Relaxed surfaces of Cu2BeSnS4 (I-4)

Miller indices refer to the conventional cell with roughly a = 5.3 Å, c = 10.4 Å. A slab's termination, or an adsorbate's site, needn't be the most stable one. Unless it was free, the lattice is the bulk crystal's, which may come from another functional.

A (102) slab (6 Be, 12 Cu, 24 S and 6 Sn atoms), relaxed in r2SCAN with the first 16 atoms held:
48
Lattice="5.3402 0 0 0 14.9209 0 0 0 23.9007" pbc="T T F"
S 3.954 5.424 10.869
Cu 0 3.546 11.047
Cu 0 7.276 11.047
Be 0 11.006 11.047
Sn 0 14.737 11.047
S 4.138 9.26 11.095
S 4.056 12.694 11.055
S 3.872 1.727 11.167
S 1.284 10.973 12.734
Be 2.67 1.635 12.911
S 1.386 3.322 12.919
Sn 2.67 5.365 12.911
Cu 2.67 9.095 12.911
Cu 2.67 12.825 12.911
S 1.202 7.276 13.032
S 1.468 14.81 12.96
Sn 0.161 3.598 7.036
S 4.111 9.183 7.181
S 4.111 13.123 7.3
S 4.023 1.584 7.36
S 3.754 5.395 7.417
Cu 4.934 7.212 7.842
Cu 4.894 11.158 7.764
Be 5.012 14.813 7.784
S 1.357 14.799 9.024
Sn 2.689 9.149 9.112
Cu 2.736 12.897 9.065
Cu 2.682 1.815 9.163
Be 2.655 5.324 9.162
S 1.359 7.093 9.206
S 1.397 3.658 9.29
S 1.233 11.145 9.278
S 3.977 1.652 14.563
Cu 0.077 3.426 14.823
S 4.012 8.852 14.767
Sn 5.306 10.901 14.793
S 3.936 12.934 14.811
Cu 0.012 14.781 14.813
S 4.12 5.385 14.893
Be 0.045 7.163 14.87
Cu 2.261 9.018 16.118
Be 2.339 12.842 16.083
Cu 2.229 5.247 16.183
S 1.217 7.166 16.517
S 1.347 14.474 16.629
S 1.249 3.383 16.75
S 1.503 11.058 16.653
Sn 2.912 1.529 16.877

A (102) slab (12 Be, 24 Cu, 48 S and 12 Sn atoms), relaxed in r2SCAN with the first 44 atoms held:
96
Lattice="10.6803 0 0 0 14.9209 0 0 0 25.4673" pbc="T T F"
S 3.954 5.424 10.869
S 9.294 5.424 10.869
Cu 0 3.546 11.047
Cu 5.34 3.546 11.047
Cu 0 7.276 11.047
Cu 5.34 7.276 11.047
Be 0 11.006 11.047
Be 5.34 11.006 11.047
Sn 0 14.737 11.047
Sn 5.34 14.737 11.047
S 4.138 9.26 11.095
S 9.478 9.26 11.095
S 4.056 12.694 11.055
S 9.397 12.694 11.055
S 3.872 1.727 11.167
S 9.212 1.727 11.167
S 1.284 10.973 12.734
S 6.624 10.973 12.734
Be 2.67 1.635 12.911
Be 8.01 1.635 12.911
S 1.386 3.322 12.919
S 6.726 3.322 12.919
Sn 2.67 5.365 12.911
Sn 8.01 5.365 12.911
Cu 2.67 9.095 12.911
Cu 8.01 9.095 12.911
Cu 2.67 12.825 12.911
Cu 8.01 12.825 12.911
S 1.202 7.276 13.032
S 6.542 7.276 13.032
S 1.468 14.81 12.96
S 6.808 14.81 12.96
S 3.954 1.601 14.598
S 9.294 1.601 14.598
Cu 0 3.454 14.776
Cu 5.34 3.454 14.776
Be 0 7.184 14.776
Be 5.34 7.184 14.776
S 4.056 8.871 14.784
S 9.397 8.871 14.784
Sn 0 10.914 14.776
Sn 5.34 10.914 14.776
Cu 0 14.644 14.776
Cu 5.34 14.644 14.776
Sn 5.433 3.663 7.003
Sn 0.135 3.563 7.077
S 3.869 13.219 7.107
S 9.581 9.167 7.173
S 3.967 1.647 7.342
S 9.503 13.081 7.324
S 9.337 1.56 7.378
S 3.598 5.448 7.356
S 9.13 5.413 7.419
Be 4.885 14.819 7.721
Cu 10.345 11.136 7.797
Be 10.357 14.801 7.803
Cu 10.372 7.189 7.895
Cu 5.081 11.729 8
Cu 5.027 6.82 8.142
Sn 3.046 9.174 8.774
Cu 2.718 12.816 9.042
Cu 8.072 12.955 9.035
S 1.359 14.793 9.036
S 6.614 14.797 8.976
Sn 8.118 9.168 9.071
Cu 2.67 1.822 9.186
Cu 7.955 1.801 9.161
Be 8.021 5.302 9.158
Be 2.565 5.399 9.175
S 1.389 3.662 9.3
S 6.71 3.679 9.257
S 6.804 7.118 9.28
S 1.432 7.187 9.277
S 1.283 11.074 9.344
S 6.633 11.121 9.332
S 9.242 12.882 14.825
S 4.125 5.399 14.888
S 9.449 5.396 14.871
S 3.823 12.917 14.901
Cu 7.611 8.956 16.107
Cu 2.281 9.091 16.105
Cu 7.553 5.177 16.185
Cu 2.236 5.34 16.168
Be 7.703 12.758 16.151
Be 2.181 12.851 16.163
S 6.539 7.101 16.442
S 1.199 7.24 16.445
S 1.249 14.724 16.616
Sn 8.22 1.304 16.736
S 1.241 3.463 16.681
S 6.838 10.993 16.677
S 1.414 11.091 16.743
S 6.635 14.37 16.678
S 6.724 3.255 16.819
Sn 3.093 1.865 17.01
S 10.303 0.006 17.924

A (102) slab (9 Be, 18 Cu, 36 S and 9 Sn atoms), relaxed in r2SCAN with the first 24 atoms held:
72
Lattice="5.3402 0 0 0 14.9209 0 0 0 29.4944" pbc="T T F"
S 1.284 10.973 12.734
Be 2.67 1.635 12.911
S 1.386 3.322 12.919
Sn 2.67 5.365 12.911
Cu 2.67 9.095 12.911
Cu 2.67 12.825 12.911
S 1.202 7.276 13.032
S 1.468 14.81 12.96
S 3.954 1.601 14.598
Cu 0 3.454 14.776
S 4.138 5.438 14.825
Be 0 7.184 14.776
S 4.056 8.871 14.784
Sn 0 10.914 14.776
Cu 0 14.644 14.776
S 3.872 12.825 14.896
S 1.284 7.15 16.463
Sn 2.67 1.542 16.64
Cu 2.67 5.273 16.64
Cu 2.67 9.003 16.64
Be 2.67 12.733 16.64
S 1.386 14.42 16.649
S 1.468 10.987 16.689
S 1.202 3.453 16.761
Sn 0.16 3.591 7.058
S 4.103 9.167 7.202
S 4.012 1.576 7.346
S 4.088 13.112 7.305
S 3.761 5.39 7.429
Cu 4.873 11.15 7.775
Be 4.993 14.803 7.779
Cu 4.944 7.204 7.868
S 1.344 14.788 9.017
Cu 2.661 1.8 9.146
Sn 2.687 9.138 9.136
Cu 2.711 12.881 9.069
Be 2.683 5.308 9.187
S 1.374 7.077 9.226
S 1.399 3.658 9.305
S 1.212 11.126 9.291
S 4.001 5.415 10.895
Cu 0.001 7.288 11.047
Be 5.318 10.989 11.046
Sn 5.335 14.72 11.041
S 3.866 1.737 11.15
Cu 5.331 3.526 11.077
S 4.117 9.234 11.139
S 4.002 12.677 11.066
S 3.981 12.71 18.319
Be 0.014 3.365 18.534
S 4.019 5.046 18.485
Sn 5.327 7.097 18.529
Cu 5.314 10.817 18.477
Cu 0.003 14.549 18.488
S 4.158 1.598 18.558
S 3.837 9.021 18.575
S 1.316 3.387 20.173
S 1.339 10.591 20.327
Cu 2.685 1.584 20.395
Cu 2.761 5.168 20.434
Be 2.707 8.911 20.433
Sn 2.655 12.63 20.377
S 1.275 14.656 20.396
S 1.455 7.121 20.487
Cu 4.937 10.751 21.689
Be 5.02 14.571 21.671
Cu 4.892 6.981 21.764
S 3.878 8.905 22.078
S 4.02 1.28 22.214
S 4.183 12.788 22.244
S 3.911 5.132 22.373
Sn 0.224 3.268 22.476
